Relaxed structures: antimonene on BiTeBr

In the stack, the two sheets are strained by up to about 3% to share a cell.

The stack (Bi12Br12Sb26Te12), relaxed in r2SCAN+rVV10:
62
Lattice="14.7536 0 0 7.3768 12.777 0 0 0 22.8063" pbc="T T F"
Te 4.923 0.007 6.985
Te 8.602 2.129 6.985
Te 15.982 2.136 6.985
Te 4.922 4.267 6.987
Te 12.292 4.257 6.988
Te 8.614 6.381 6.985
Te 15.985 6.39 6.993
Te 4.916 8.513 6.988
Te 12.3 8.513 6.989
Te 8.609 10.645 6.983
Te 15.978 10.648 6.991
Te 19.662 12.775 6.984
Bi 14.752 0.002 8.731
Bi 3.693 2.132 8.742
Bi 11.062 2.132 8.748
Bi 7.375 8.513 8.739
Bi 11.069 10.645 8.738
Bi 18.438 10.648 8.747
Bi 7.379 0.001 8.753
Bi 7.378 4.258 8.752
Bi 14.753 4.262 8.75
Bi 3.688 6.388 8.756
Bi 11.065 6.386 8.753
Bi 14.754 8.517 8.757
Br 2.454 0.018 10.563
Br 6.139 2.147 10.609
Br 13.498 2.12 10.584
Br 9.838 4.254 10.616
Br 17.19 4.268 10.602
Br 6.163 6.381 10.606
Br 13.525 6.395 10.613
Br 9.863 8.528 10.584
Br 17.216 8.505 10.612
Br 6.154 10.622 10.57
Br 13.534 10.664 10.603
Br 17.208 12.759 10.607
Sb 6.553 0.484 14.164
Sb 10.533 1.491 14.166
Sb 14.518 2.467 14.197
Sb 3.724 3.436 14.174
Sb 7.681 4.43 14.152
Sb 11.662 5.413 14.16
Sb 15.636 6.395 14.158
Sb 4.838 7.389 14.168
Sb 8.802 8.362 14.196
Sb 12.784 9.329 14.174
Sb 16.763 10.332 14.162
Sb 20.736 11.326 14.214
Sb 9.957 12.277 14.222
Sb 0.313 0.18 15.839
Sb 4.301 1.153 15.811
Sb 8.252 2.138 15.781
Sb 12.23 3.128 15.797
Sb 16.218 4.118 15.805
Sb 5.421 5.091 15.787
Sb 9.388 6.052 15.79
Sb 13.368 7.038 15.793
Sb 17.323 8.039 15.792
Sb 6.532 9.013 15.819
Sb 10.528 9.973 15.826
Sb 14.493 10.972 15.793
Sb 18.445 11.976 15.807
